Relaxed point defects in GaN (P63mc)

Each is one defect in a periodic cell, named by the atoms that it adds and removes. Nearby atoms may have rearranged, and its site needn't be the most stable one. Unless it was free, the lattice is the bulk crystal's, which may come from another functional.

One interstitial Ga atom (Ga37N36, charge -1), loosely relaxed in r2SCAN:
73
Lattice="9.5494 0 0 4.7747 8.27 0 0 0 10.3669" pbc="T T T"
Ga 3.21 1.803 0.023
Ga 4.811 4.554 0.015
Ga 11.159 4.56 0.01
N 6.332 1.731 1.722
N 9.657 1.767 1.713
N 12.757 6.976 1.666
N 7.985 4.611 1.89
N 6.382 7.303 1.941
N 9.574 7.302 1.938
N 3.209 1.786 1.965
N 4.846 4.488 1.961
N 11.131 4.497 1.956
Ga 8.019 0.523 2.145
Ga 1.582 0.886 2.542
Ga 4.832 0.884 2.536
Ga 9.51 3.564 2.539
Ga 11.153 6.344 2.541
Ga 6.47 3.55 2.562
Ga 3.211 3.631 2.576
Ga 4.807 6.34 2.552
Ga 7.98 6.4 2.566
Ga 7.973 1.963 3.737
N 1.614 0.921 4.518
N 4.809 0.926 4.515
N 3.207 3.685 4.525
N 7.985 6.423 4.516
N 4.769 6.475 4.502
N 11.19 6.473 4.494
N 6.3 3.732 4.611
N 9.647 3.698 4.585
Ga 3.21 1.845 5.137
Ga 6.387 7.345 5.138
Ga 9.579 7.351 5.136
Ga 7.978 4.579 5.157
Ga 11.213 4.646 5.173
Ga 4.738 4.657 5.197
Ga 12.756 7.43 5.154
Ga 6.188 1.936 5.426
Ga 9.77 1.909 5.42
N 7.974 1.049 5.456
N 3.201 1.833 7.088
N 4.768 4.591 7.137
N 7.977 4.573 7.113
N 11.18 4.591 7.114
N 6.393 7.334 7.085
N 9.561 7.336 7.082
N 12.752 7.262 7.16
N 6.253 1.88 7.319
N 9.698 1.877 7.313
Ga 7.974 0.916 7.573
Ga 4.808 6.412 7.745
Ga 7.979 6.413 7.739
Ga 11.146 6.411 7.736
Ga 1.685 0.871 7.798
Ga 4.72 0.872 7.8
Ga 3.199 3.659 7.777
Ga 6.361 3.725 7.798
Ga 9.592 3.726 7.789
N 7.992 0.858 9.603
N 1.672 0.853 9.708
N 4.752 0.857 9.709
N 3.208 3.64 9.733
N 6.4 3.676 9.715
N 9.571 3.683 9.705
N 4.856 6.367 9.673
N 7.984 6.411 9.684
N 11.114 6.372 9.666
Ga 12.759 7.251 10.137
Ga 6.384 1.794 10.193
Ga 9.597 1.804 10.185
Ga 7.985 4.586 10.338
Ga 6.401 7.308 10.357
Ga 9.568 7.311 10.354

One interstitial Ga atom (Ga37N36, atomic moments summing to 0.7 μB), loosely relaxed in r2SCAN:
73
Lattice="9.5494 0 0 4.7747 8.27 0 0 0 10.3669" pbc="T T T"
Ga 3.21 1.807 0.014
N 6.255 1.837 1.696
N 9.703 1.836 1.698
N 12.754 7.308 1.849
N 4.776 4.592 1.929
N 7.981 4.57 1.913
N 11.184 4.591 1.929
N 6.391 7.313 1.942
N 9.57 7.313 1.943
Ga 7.98 0.931 2.049
N 3.205 1.813 1.957
Ga 1.601 0.892 2.531
Ga 4.808 0.892 2.531
Ga 6.353 3.633 2.455
Ga 9.609 3.634 2.453
Ga 3.205 3.649 2.568
Ga 4.781 6.43 2.561
Ga 7.981 6.395 2.565
Ga 11.177 6.427 2.559
Ga 7.981 2.186 3.907
N 1.622 0.867 4.505
N 4.796 0.867 4.505
N 3.208 3.638 4.513
N 6.415 3.569 4.519
N 9.55 3.569 4.516
N 4.786 6.414 4.512
N 7.983 6.392 4.512
N 11.177 6.41 4.51
Ga 3.211 1.798 5.132
Ga 11.183 4.57 5.148
Ga 4.786 4.573 5.15
Ga 7.981 4.607 5.198
Ga 6.391 7.301 5.151
Ga 9.575 7.302 5.15
Ga 12.757 7.297 5.234
N 7.981 0.945 5.365
Ga 6.165 1.787 5.458
Ga 9.799 1.781 5.454
N 3.207 1.802 7.079
N 4.79 4.562 7.095
N 7.981 4.555 7.118
N 11.171 4.56 7.09
N 6.394 7.306 7.097
N 9.568 7.304 7.095
N 12.754 7.236 7.187
N 6.285 1.838 7.335
N 9.678 1.836 7.328
Ga 7.981 0.871 7.621
Ga 3.207 3.633 7.746
Ga 1.697 0.839 7.806
Ga 4.717 0.838 7.805
Ga 6.367 3.703 7.784
Ga 9.592 3.701 7.781
Ga 4.811 6.382 7.764
Ga 7.981 6.396 7.76
Ga 11.149 6.38 7.765
N 1.678 0.847 9.708
N 4.744 0.849 9.708
N 7.987 0.891 9.658
N 3.209 3.635 9.703
N 6.384 3.7 9.701
N 9.583 3.7 9.698
N 4.823 6.399 9.701
N 7.985 6.402 9.703
N 11.146 6.4 9.701
Ga 6.344 1.823 10.151
Ga 9.629 1.823 10.153
Ga 12.76 7.304 10.245
Ga 4.786 4.578 10.346
Ga 7.984 4.576 10.333
Ga 11.182 4.578 10.345
Ga 6.401 7.306 10.363
Ga 9.568 7.307 10.362
